Relaxed crystal structures

LiCo2P3O10 (P21/m), relaxed in r2SCAN+U:
{"group": "P2_1/m", "cell": {"a": 4.595, "b": 8.487, "c": 9.008, "beta": 97.86}, "sites": [["Li", "2a", 0, 0, 0], ["Co", "4f", 0.0368, 0.0692, 0.3356], ["P", "2e", 0.3301, 0.25, 0.8225], ["P", "2e", 0.4593, 0.25, 0.1428], ["P", "2e", 0.6041, 0.25, 0.5375], ["O", "2e", 0.2997, 0.25, 0.4469], ["O", "2e", 0.5532, 0.25, 0.9749], ["O", "2e", 0.5644, 0.25, 0.7111], ["O", "2e", 0.7591, 0.25, 0.2389], ["O", "4f", 0.1579, 0.0997, 0.8142], ["O", "4f", 0.2252, 0.5995, 0.4835], ["O", "4f", 0.284, 0.1005, 0.1562]]}

LiCoP3O9 (P212121), relaxed in r2SCAN+U:
{"group": "P2_12_12_1", "cell": {"a": 8.732, "b": 8.412, "c": 8.5}, "sites": [["Li", "4a", 0.6583, 0.632, 0.6462], ["Co", "4a", 0.1117, 0.1493, 0.1282], ["P", "4a", 0.4351, 0.3001, 0.187], ["P", "4a", 0.3089, 0.1891, 0.473], ["P", "4a", 0.1788, 0.5278, 0.1783], ["O", "4a", 0.339, 0.1926, 0.0879], ["O", "4a", 0.0787, 0.3951, 0.1245], ["O", "4a", 0.1794, 0.1285, 0.3753], ["O", "4a", 0.8819, 0.131, 0.1926], ["O", "4a", 0.1375, 0.9077, 0.1094], ["O", "4a", 0.0893, 0.1568, 0.8741], ["O", "4a", 0.3423, 0.4601, 0.2277], ["O", "4a", 0.4528, 0.2272, 0.3601], ["O", "4a", 0.2677, 0.3629, 0.5346]]}

LiCoP3O9 (P21), relaxed in r2SCAN+U:
{"group": "P2_1", "cell": {"a": 8.411, "b": 8.497, "c": 8.703, "beta": 90.09}, "sites": [["Co", "2a", 0.6255, 0.645, 0.413], ["Co", "2a", 0.1495, 0.1282, 0.8699], ["Li", "2a", 0.1383, 0.8541, 0.1015], ["Li", "2a", 0.6576, 0.3646, 0.6449], ["P", "2a", 0.3003, 0.1927, 0.1914], ["P", "2a", 0.7986, 0.3135, 0.3164], ["P", "2a", 0.1894, 0.4743, 0.055], ["P", "2a", 0.6865, 0.0217, 0.4363], ["P", "2a", 0.5305, 0.1806, 0.9334], ["P", "2a", 0.0269, 0.3211, 0.5718], ["O", "2a", 0.1936, 0.0897, 0.0981], ["O", "2a", 0.6895, 0.4094, 0.4144], ["O", "2a", 0.3959, 0.1234, 0.8326], ["O", "2a", 0.8965, 0.3741, 0.672], ["O", "2a", 0.1296, 0.3727, 0.9273], ["O", "2a", 0.6211, 0.115, 0.5677], ["O", "2a", 0.1312, 0.1892, 0.6317], ["O", "2a", 0.6314, 0.3074, 0.871], ["O", "2a", 0.9088, 0.1112, 0.8957], ["O", "2a", 0.4101, 0.3872, 0.6225], ["O", "2a", 0.1581, 0.8767, 0.8374], ["O", "2a", 0.6563, 0.6411, 0.6512], ["O", "2a", 0.4598, 0.2284, 0.0966], ["O", "2a", 0.9597, 0.2715, 0.4077], ["O", "2a", 0.2262, 0.3658, 0.2022], ["O", "2a", 0.7264, 0.1398, 0.297], ["O", "2a", 0.3635, 0.5342, 0.0131], ["O", "2a", 0.8595, 0.9618, 0.4823]]}

LiCoPO4 (Pnma), relaxed in r2SCANh:
{"group": "Pnma", "cell": {"a": 10.17, "b": 5.91, "c": 4.663}, "sites": [["Li", "4a", 0, 0, 0], ["Co", "4c", 0.2748, 0.25, 0.9771], ["P", "4c", 0.0922, 0.25, 0.4193], ["O", "4c", 0.0961, 0.25, 0.7451], ["O", "4c", 0.4524, 0.25, 0.2034], ["O", "8d", 0.1646, 0.0441, 0.2845]]}

LiCoP3O9 (P1), relaxed in r2SCAN+U:
{"group": "P1", "cell": {"a": 8.675, "b": 8.39, "c": 8.53, "alpha": 90.3, "beta": 90.71, "gamma": 90.16}, "sites": [["Co", "1a", 0.657, 0.629, 0.643], ["Co", "1a", 0.8423, 0.3752, 0.1461], ["Co", "1a", 0.1644, 0.8681, 0.3625], ["Co", "1a", 0.1245, 0.1501, 0.1264], ["Li", "1a", 0.3594, 0.1329, 0.8511], ["Li", "1a", 0.3846, 0.854, 0.6549], ["Li", "1a", 0.8858, 0.6522, 0.3738], ["Li", "1a", 0.6088, 0.3431, 0.8627], ["P", "1a", 0.447, 0.3008, 0.1969], ["P", "1a", 0.0628, 0.7007, 0.6906], ["P", "1a", 0.5633, 0.7988, 0.3065], ["P", "1a", 0.9368, 0.2029, 0.8164], ["P", "1a", 0.3153, 0.1854, 0.48], ["P", "1a", 0.1957, 0.8098, 0.9773], ["P", "1a", 0.6942, 0.6856, 0.0207], ["P", "1a", 0.8173, 0.3146, 0.5242], ["P", "1a", 0.1884, 0.5296, 0.1863], ["P", "1a", 0.3208, 0.4699, 0.6798], ["P", "1a", 0.8228, 0.0279, 0.3212], ["P", "1a", 0.6828, 0.9716, 0.8237], ["O", "1a", 0.3515, 0.1949, 0.0932], ["O", "1a", 0.1592, 0.8113, 0.5958], ["O", "1a", 0.6598, 0.6923, 0.4073], ["O", "1a", 0.8387, 0.3126, 0.911], ["O", "1a", 0.0858, 0.3939, 0.1337], ["O", "1a", 0.4187, 0.604, 0.6222], ["O", "1a", 0.9247, 0.8953, 0.3732], ["O", "1a", 0.5851, 0.103, 0.8802], ["O", "1a", 0.187, 0.1197, 0.375], ["O", "1a", 0.3256, 0.8719, 0.8855], ["O", "1a", 0.8238, 0.6206, 0.1194], ["O", "1a", 0.6853, 0.3798, 0.6151], ["O", "1a", 0.8858, 0.1309, 0.1919], ["O", "1a", 0.6228, 0.8674, 0.6937], ["O", "1a", 0.1256, 0.6305, 0.3144], ["O", "1a", 0.3816, 0.3685, 0.8077], ["O", "1a", 0.1401, 0.9064, 0.115], ["O", "1a", 0.3663, 0.0867, 0.6128], ["O", "1a", 0.8754, 0.4099, 0.39], ["O", "1a", 0.6382, 0.5876, 0.8857], ["O", "1a", 0.092, 0.1614, 0.8809], ["O", "1a", 0.406, 0.8431, 0.3556], ["O", "1a", 0.9051, 0.6589, 0.6339], ["O", "1a", 0.6036, 0.3453, 0.1459], ["O", "1a", 0.3524, 0.4618, 0.2336], ["O", "1a", 0.1559, 0.5401, 0.7257], ["O", "1a", 0.6588, 0.9605, 0.2711], ["O", "1a", 0.8472, 0.0413, 0.7742], ["O", "1a", 0.4585, 0.2266, 0.3687], ["O", "1a", 0.0502, 0.7722, 0.8653], ["O", "1a", 0.5521, 0.7244, 0.1336], ["O", "1a", 0.9567, 0.2747, 0.6435], ["O", "1a", 0.2648, 0.3589, 0.5343], ["O", "1a", 0.2348, 0.6353, 0.0406], ["O", "1a", 0.7417, 0.8592, 0.965], ["O", "1a", 0.773, 0.1395, 0.4632]]}

LiCoPO4 (Pna21), relaxed in r2SCAN+U:
{"group": "Pna2_1", "cell": {"a": 10.04, "b": 4.964, "c": 6.708}, "sites": [["Li", "4a", 0.1541, 0.3136, 0], ["Co", "4a", 0.1561, 0.314, 0.4982], ["P", "4a", 0.4065, 0.3173, 0.2501], ["O", "4a", 0.3399, 0.2035, 0.0606], ["O", "4a", 0.3416, 0.1969, 0.4386], ["O", "4a", 0.0557, 0.2538, 0.2495], ["O", "4a", 0.1155, 0.1248, 0.751]]}
